Relaxed structures: Fm-3m ErAs(100) on Pm-3m BaZrO3(100)

1 cell of ErAs(100) on 1 of BaZrO3(100), with [01-1] along [010]; the film is strained by +3.4% and +3.4% in the plane and −0.8% along its normal. The learned potential PET-MAD placed the film on the substrate, for up to three pairs of terminations. DFT then relaxed up to 6 Å on each side of the interface, with the rest of the substrate held and the rest of the film rigid, and the same atoms of each slab alone.

The interface (5 As, 5 Ba, 5 Er, 15 O and 5 Zr atoms), relaxed in r2SCAN+rVV10:
35
Lattice="4.1947 0 0 0 4.1947 0 0 0 46.08" pbc="T T F"
O 2.089 2.092 6.596
Ba 0.007 0.002 6.746
Zr 2.098 2.097 8.637
O 4.193 2.091 8.663
O 2.095 4.192 8.663
O 2.097 2.096 10.788
Ba 0 4.194 10.811
O 2.097 0 12.878
O 0 2.097 12.878
Zr 2.097 2.097 12.878
Ba 0 0 14.975
O 2.097 2.097 14.975
O 2.097 0 17.072
O 0 2.097 17.072
Zr 2.097 2.097 17.072
Ba 0 0 19.17
O 2.097 2.097 19.17
O 4.194 2.096 21.232
O 2.103 0 21.284
Zr 2.093 2.097 21.259
O 2.1 2.099 23.37
Ba 4.169 4.194 23.372
O 0.051 2.088 25.186
Zr 2.09 2.095 25.44
O 2.444 4.192 25.727
Er 3.447 0.008 27.924
As 1.443 2.102 28.131
As 3.529 0.005 30.849
Er 1.439 2.102 30.916
Er 3.526 0.005 33.725
As 1.428 2.102 33.725
As 3.521 0.006 36.593
Er 1.427 2.105 36.628
Er 3.521 0.009 39.4
As 1.426 2.105 39.539

The strained slab of Fm-3m ErAs(100) alone (5 As and 5 Er atoms), relaxed in r2SCAN+rVV10:
10
Lattice="4.1947 0 0 0 4.1947 0 0 0 25.6" pbc="T T F"
As 1.915 2.087 7.062
Er 4.012 4.185 7.223
Er 1.915 2.087 9.941
As 4.012 4.184 9.975
As 1.915 2.087 12.8
Er 4.013 4.184 12.8
Er 1.914 2.09 15.703
As 4.008 4.186 15.667
Er 4.008 4.189 18.474
As 1.913 2.09 18.614

The interface (5 As, 5 Ba, 5 Er, 15 O and 5 Zr atoms), relaxed in r2SCAN+rVV10:
35
Lattice="4.1947 0 0 0 4.1947 0 0 0 46.08" pbc="T T F"
O 0.002 2.095 6.536
O 2.101 4.192 6.537
Zr 2.095 2.093 6.564
O 2.1 2.096 8.547
Ba 4.193 4.192 8.471
O 0.001 2.095 10.657
Zr 2.095 2.096 10.666
O 2.1 4.194 10.659
Ba 0 0 12.742
O 2.097 2.097 12.742
O 2.097 0 14.839
O 0 2.097 14.839
Zr 2.097 2.097 14.839
Ba 0 0 16.936
O 2.097 2.097 16.936
O 2.097 0 19.034
O 0 2.097 19.034
Zr 2.097 2.097 19.034
Ba 0 0.002 21.097
O 2.098 2.097 21.132
O 2.098 0 23.185
O 0.001 2.097 23.185
Zr 2.098 2.098 23.252
Ba 0.001 0 25.044
O 2.098 2.098 25.39
Er 2.098 2.098 27.795
As 0 0.001 28.019
As 2.098 2.098 30.748
Er 0.001 0.001 30.823
As 0.001 0.001 33.629
Er 2.098 2.098 33.629
Er 0 0.004 36.532
As 2.094 2.1 36.496
Er 2.094 2.103 39.303
As 4.194 0.004 39.443
